Relaxed crystal structures

PmSI (Pmmn), relaxed in rev-vdW-DF2:
{"group": "Pmmn", "origin": 2, "cell": {"a": 4.309, "b": 5.457, "c": 9.224}, "sites": [["Pm", "2a", 0.25, 0.25, 0.1277], ["S", "2b", 0.25, 0.75, 0.0679], ["I", "2b", 0.25, 0.75, 0.6285]]}

LuOBr (Pmmn), relaxed in rev-vdW-DF2:
{"group": "Pmmn", "origin": 2, "cell": {"a": 3.737, "b": 4.108, "c": 8.924}, "sites": [["Lu", "2a", 0.25, 0.25, 0.1136], ["O", "2b", 0.25, 0.75, 0.028], ["Br", "2b", 0.25, 0.75, 0.6575]]}

ScOF (Pmmn), relaxed in rev-vdW-DF2:
{"group": "Pmmn", "origin": 2, "cell": {"a": 3.313, "b": 3.914, "c": 5.509}, "sites": [["Sc", "2a", 0.25, 0.25, 0.1835], ["O", "2b", 0.25, 0.75, 0.0658], ["F", "2b", 0.25, 0.75, 0.5848]]}

ZnF2 (P42/nmc), relaxed in rev-vdW-DF2:
{"group": "P4_2/nmc", "origin": 2, "cell": {"a": 3.53, "c": 5.56}, "sites": [["Zn", "2a", 0.75, 0.25, 0.75], ["F", "4d", 0.25, 0.25, 0.0923]]}

MgF2 (P42/nmc), relaxed in rev-vdW-DF2:
{"group": "P4_2/nmc", "origin": 2, "cell": {"a": 3.497, "c": 5.323}, "sites": [["Mg", "2a", 0.75, 0.25, 0.75], ["F", "4d", 0.25, 0.25, 0.0853]]}

AlOF (Pmmn), relaxed in rev-vdW-DF2:
{"group": "Pmmn", "origin": 2, "cell": {"a": 2.864, "b": 3.665, "c": 5.808}, "sites": [["Al", "2a", 0.25, 0.25, 0.1456], ["O", "2b", 0.25, 0.75, 0.0855], ["F", "2b", 0.25, 0.75, 0.6535]]}

AlOBr (Pmmn), relaxed in rev-vdW-DF2:
{"group": "Pmmn", "origin": 2, "cell": {"a": 3.3, "b": 3.63, "c": 8.36}, "sites": [["Al", "2a", 0.25, 0.25, 0.0986], ["O", "2b", 0.25, 0.75, 0.0418], ["Br", "2b", 0.25, 0.75, 0.6811]]}

YOBr (Pmmn), relaxed in rev-vdW-DF2:
{"group": "Pmmn", "origin": 2, "cell": {"a": 3.83, "b": 4.155, "c": 8.97}, "sites": [["Y", "2a", 0.25, 0.25, 0.116], ["O", "2b", 0.25, 0.75, 0.0258], ["Br", "2b", 0.25, 0.75, 0.6526]]}
